Relaxed crystal structures

Bi4As2Se3 (P-3m1), relaxed in optB86b-vdW:
{"group": "P-3m1", "cell": {"a": 4.195, "c": 16.555}, "sites": [["Bi", "2c", 0, 0, 0.3306], ["Bi", "2d", "1/3", "2/3", 0.1166], ["As", "2d", "1/3", "2/3", 0.7871], ["Se", "1a", 0, 0, 0], ["Se", "2d", "1/3", "2/3", 0.4246]]}

AuSe (C2/m), relaxed in optB86b-vdW:
{"group": "C2/m", "cell": {"a": 8.067, "b": 3.746, "c": 6.436, "beta": 107.76}, "sites": [["Au", "2a", 0, 0, 0], ["Au", "2d", 0, 0.5, 0.5], ["Se", "4i", 0.167, 0, 0.7372]]}

HfSe2S (P21/m), relaxed in optB86b-vdW:
{"group": "P2_1/m", "cell": {"a": 5.239, "b": 3.662, "c": 9.303, "beta": 97.68}, "sites": [["Hf", "2e", 0.2168, 0.25, 0.3528], ["Se", "2e", 0.0602, 0.25, 0.8207], ["Se", "2e", 0.6068, 0.25, 0.8326], ["S", "2e", 0.7372, 0.25, 0.4499]]}
